Relaxed structures: Fd-3m ZnAl2O4(100) on Fd-3m Si(100)

1 cell of ZnAl2O4(100) on 2 of Si(100), with [01-1] along [001]; the film is strained by −4.7% and −4.7% in the plane and +5.0% along its normal. The learned potential PET-MAD placed the film on the substrate, for up to three pairs of terminations. DFT then relaxed up to 6 Å on each side of the interface, with the rest of the substrate held and the rest of the film rigid, and the same atoms of each slab alone.

The interface (18 Al, 4 H, 36 O, 34 Si and 9 Zn atoms), relaxed in r2SCAN+rVV10:
101
Lattice="3.8403 3.8403 0 -3.8403 3.8403 0 0 0 57.6" pbc="T T F"
H -1.918 5.5 6.834
H 1.923 5.5 6.834
H -1.926 3.691 7.984
H 1.915 3.691 7.984
Si -1.92 2.223 8.207
Si 1.92 2.223 8.207
Si -0.001 1.895 9.498
Si -0.001 5.736 9.498
Si 0 3.818 10.855
Si 0 7.658 10.855
Si -1.921 3.842 12.211
Si 1.92 3.842 12.211
Si -1.92 1.92 13.566
Si 1.92 1.92 13.566
Si 0 1.92 14.923
Si 0 5.76 14.923
Si 0 0 16.281
Si 0 3.84 16.281
Si -1.92 3.84 17.639
Si 1.92 3.84 17.639
Si -1.92 1.92 18.997
Si 1.92 1.92 18.997
Si 0 1.92 20.354
Si 0 5.76 20.354
Si 0 0 21.712
Si 0 3.84 21.712
Si -1.92 3.84 23.07
Si 1.92 3.84 23.07
Si -1.92 1.92 24.428
Si 1.92 1.92 24.428
Si 0.007 5.769 25.738
Si -0.01 1.914 25.834
Si -0.002 3.911 27.128
Si -0.002 7.607 27.165
Si 1.889 3.793 28.523
Si -1.901 3.887 28.518
Si -1.336 1.917 29.68
Si 1.216 1.923 29.86
O 1.533 5.821 31.063
O -1.783 5.743 31.326
Al 0.001 5.092 31.576
Zn -0.956 3.01 32.208
O -0.147 5.92 33.212
Al 1.784 2.03 33.299
O 1.976 3.817 33.296
O -0.043 1.898 33.555
Al 3.715 3.888 33.62
O -2.121 3.988 33.567
Zn 0.947 4.88 34.467
O 1.773 1.945 35.341
O 0.014 0.176 35.442
Al -0.056 2.04 35.547
Al -1.965 3.958 35.53
O -1.906 2.108 35.721
O -0.126 3.885 35.713
Zn 2.778 2.951 36.615
O -0.132 2.107 37.489
O -1.898 3.893 37.489
Al -1.975 2.04 37.668
Al -0.055 3.96 37.666
O 1.787 4.028 37.843
O 0.024 5.813 37.843
Zn 0.904 1.079 38.724
O 0.011 4.038 39.605
O 1.795 5.799 39.607
Al 1.864 3.957 39.782
Al -0.058 5.879 39.782
O 1.93 2.115 39.962
O 3.716 3.881 39.959
Zn -1.018 2.999 40.839
O 1.943 3.893 41.72
O -0.132 5.947 41.719
Al -0.055 0.119 41.897
Al 1.865 2.04 41.898
O 0.024 1.973 42.073
O -2.053 4.028 42.074
Zn 0.904 4.92 42.955
O 0.011 0.198 43.835
O 1.795 1.959 43.837
Al -0.058 2.039 44.012
Al -1.977 3.957 44.013
O -1.91 2.115 44.193
O -0.124 3.881 44.189
Zn 2.774 3.042 45.062
O -0.126 2.106 45.96
O -1.913 3.885 45.959
Al -1.957 2.028 46.112
Al -0.053 3.963 46.137
O 1.784 4.062 46.324
O 0.044 5.86 46.251
Zn 0.758 0.945 47.196
O -0.083 4.076 47.989
Al -0.103 5.952 48.072
O 1.712 5.805 48.322
O 1.935 2.01 48.358
Al 1.701 3.934 48.501
O 3.553 3.859 48.538
Zn -1.056 3.2 49.511
Al 1.355 1.693 50.039
O 0.902 3.329 50.176
O -1.992 4.154 50.793

The strained slab of Fd-3m ZnAl2O4(100) alone (18 Al, 36 O and 9 Zn atoms), relaxed in r2SCAN+rVV10:
63
Lattice="3.8403 3.8403 0 -3.8403 3.8403 0 0 0 33.6" pbc="T T F"
O 1.649 5.848 6.848
O -1.409 4.934 7.455
Al 0.222 5.411 7.545
Zn -1.238 2.956 8.12
Al 1.864 1.872 9.146
O 1.957 3.712 9.114
O -0.007 1.881 9.332
O -0.047 5.94 9.258
O -2.109 3.925 9.648
Al 3.695 3.901 9.57
Zn 1.018 4.775 10.427
O 1.745 1.946 11.309
O -0.046 0.21 11.389
Al -0.061 2.051 11.523
Al -1.994 3.953 11.504
O -1.918 2.096 11.682
O -0.136 3.883 11.677
Zn 2.763 2.942 12.573
O -0.148 2.1 13.452
O -1.913 3.886 13.453
Al -1.991 2.033 13.631
Al -0.071 3.953 13.63
O 1.772 4.022 13.807
O 0.008 5.806 13.806
Zn 0.888 1.073 14.688
O -0.004 4.031 15.568
O 1.78 5.792 15.57
Al 1.848 3.95 15.746
Al -0.073 5.872 15.745
O 1.915 2.109 15.926
O 3.701 3.874 15.922
Zn -1.033 2.993 16.803
O 1.927 3.886 17.683
O -0.148 5.94 17.683
Al -0.071 0.113 17.861
Al 1.85 2.033 17.862
O 0.009 1.966 18.037
O -2.069 4.022 18.038
Zn 0.888 4.913 18.919
O -0.004 0.191 19.799
O 1.78 1.952 19.801
Al -0.073 2.032 19.976
Al -1.992 3.95 19.976
O -1.925 2.109 20.157
O -0.139 3.874 20.153
Zn 2.758 3.035 21.025
O -0.142 2.099 21.924
O -1.928 3.878 21.922
Al -1.973 2.021 22.075
Al -0.069 3.956 22.101
O 0.028 5.854 22.215
O 1.768 4.056 22.288
Zn 0.742 0.939 23.16
O -0.099 4.069 23.953
Al -0.119 5.946 24.036
O 1.919 2.003 24.321
O 1.697 5.799 24.285
Al 1.685 3.928 24.465
O 3.538 3.852 24.502
Zn -1.072 3.193 25.474
Al 1.339 1.687 26.002
O 0.887 3.322 26.14
O -2.007 4.148 26.756

The interface (18 Al, 4 H, 36 O, 34 Si and 9 Zn atoms), relaxed in r2SCAN+rVV10:
101
Lattice="3.8403 3.8403 0 -3.8403 3.8403 0 0 0 57.6" pbc="T T F"
H -1.918 5.5 6.729
H 1.923 5.5 6.729
H -1.926 3.691 7.879
H 1.915 3.691 7.879
Si -1.92 2.223 8.103
Si 1.92 2.223 8.103
Si -0.001 1.895 9.394
Si -0.001 5.736 9.394
Si 0 3.818 10.75
Si 0 7.658 10.75
Si -1.921 3.842 12.106
Si 1.92 3.842 12.106
Si -1.92 1.92 13.461
Si 1.92 1.92 13.461
Si 0 1.92 14.819
Si 0 5.76 14.819
Si 0 0 16.176
Si 0 3.84 16.176
Si -1.92 3.84 17.534
Si 1.92 3.84 17.534
Si -1.92 1.92 18.892
Si 1.92 1.92 18.892
Si 0 1.92 20.25
Si 0 5.76 20.25
Si 0 0 21.607
Si 0 3.84 21.607
Si -1.92 3.84 22.965
Si 1.92 3.84 22.965
Si -1.92 1.92 24.323
Si 1.92 1.92 24.323
Si 0.005 5.774 25.63
Si -0.003 1.928 25.736
Si 0.053 3.931 27.038
Si -0.046 7.614 27.053
Si -1.911 3.903 28.294
Si 1.912 3.826 28.532
Si -1.238 2.004 29.566
Si 1.198 1.889 29.739
O -1.794 2.542 31.085
O 0.239 4.285 31.106
Al -1.43 4.261 31.299
Zn 1.087 5.316 32.331
O -1.877 4.514 33.161
O 0.27 2.365 33.444
Al 0.153 0.62 33.635
Al 2.023 2.51 33.587
O 0.054 6.443 33.624
O 2.154 4.35 33.676
Zn -0.83 3.473 34.469
O 0.085 0.479 35.494
O 2.162 2.56 35.471
Al 2.062 4.419 35.628
Al 0.161 6.32 35.625
O -1.836 2.429 35.785
O 0.211 4.479 35.783
Zn 1.113 1.544 36.7
O 1.989 4.481 37.565
O 0.224 6.267 37.566
Al -1.774 2.494 37.743
Al 0.147 4.414 37.744
O 0.068 2.562 37.92
O -1.695 4.347 37.919
Zn 3.025 3.454 38.801
O -1.708 2.572 39.681
O 0.077 4.333 39.683
Al 0.145 2.491 39.859
Al -1.776 4.413 39.858
O 0.212 0.649 40.039
O 1.998 2.415 40.035
Zn 1.104 5.374 40.916
O 0.224 2.427 41.796
O -1.851 4.481 41.796
Al 0.147 0.574 41.975
Al 2.066 2.494 41.973
O 2.146 4.347 42.149
O 0.069 6.403 42.151
Zn -0.815 3.454 43.031
O 0.077 0.493 43.914
O 2.133 2.572 43.912
Al 2.064 4.413 44.089
Al 0.145 6.331 44.089
O -1.843 2.415 44.265
O 0.212 4.49 44.269
Zn 1.056 1.575 45.141
O 1.993 4.479 46.035
O 0.213 6.257 46.038
Al -1.769 2.493 46.212
Al 0.164 4.4 46.19
O -1.676 4.389 46.325
O 0.064 2.597 46.399
Zn 2.881 3.321 47.279
O -1.798 2.607 48.066
Al -1.823 4.487 48.143
O 0.214 0.547 48.447
O -0.007 4.344 48.391
O 1.836 2.39 48.617
Al -0.012 2.475 48.588
Zn 1.054 5.579 49.579
Al 3.499 4.088 50.138
O -0.8 1.88 50.27
O 0.133 6.528 50.871

The strained slab of Fd-3m ZnAl2O4(100) alone (18 Al, 36 O and 9 Zn atoms), relaxed in r2SCAN+rVV10:
63
Lattice="3.8403 3.8403 0 -3.8403 3.8403 0 0 0 33.6" pbc="T T F"
O -1.737 2.715 6.846
Al -1.298 4.141 7.545
O -0.823 5.772 7.452
Zn 1.152 5.604 8.117
O 0.396 2.411 9.11
Al 2.238 2.502 9.143
O -1.832 4.414 9.257
O 2.227 4.373 9.329
Al 0.207 0.672 9.566
O 0.184 6.477 9.645
Zn -0.665 3.349 10.425
O 2.163 2.622 11.306
O 0.058 0.574 11.386
Al 2.056 4.427 11.519
Al 0.156 6.363 11.501
O -1.826 2.444 11.679
O 0.224 4.506 11.674
Zn 1.166 1.605 12.569
O 1.998 4.506 13.449
O 0.233 6.292 13.449
Al -1.765 2.519 13.627
Al 0.156 4.439 13.628
O 0.078 2.587 13.804
O -1.685 4.372 13.803
Zn 3.035 3.479 14.685
O -1.698 2.597 15.565
O 0.086 4.358 15.567
Al 0.154 2.516 15.742
Al -1.767 4.438 15.742
O 0.221 0.674 15.923
O 2.007 2.44 15.919
Zn 1.113 5.399 16.799
O 0.233 2.452 17.68
O -1.842 4.506 17.68
Al 0.156 0.599 17.859
Al 2.075 2.519 17.857
O 2.155 4.372 18.033
O 0.078 6.428 18.034
Zn -0.806 3.479 18.915
O 0.086 0.518 19.798
O 2.142 2.597 19.796
Al 2.073 4.438 19.973
Al 0.154 6.356 19.973
O -1.833 2.44 20.149
O 0.221 4.515 20.153
Zn 1.065 1.6 21.024
O 2.002 4.503 21.919
O 0.222 6.282 21.922
Al -1.759 2.518 22.096
Al 0.173 4.425 22.074
O -1.667 4.414 22.209
O 0.073 2.622 22.283
Zn 2.89 3.346 23.162
O -1.789 2.632 23.95
Al -1.814 4.512 24.027
O 0.223 0.572 24.331
O 0.003 4.369 24.275
O 1.845 2.415 24.5
Al -0.003 2.5 24.472
Zn 1.063 5.604 25.462
Al 3.508 4.112 26.022
O -0.791 1.905 26.154
O 0.142 6.553 26.755
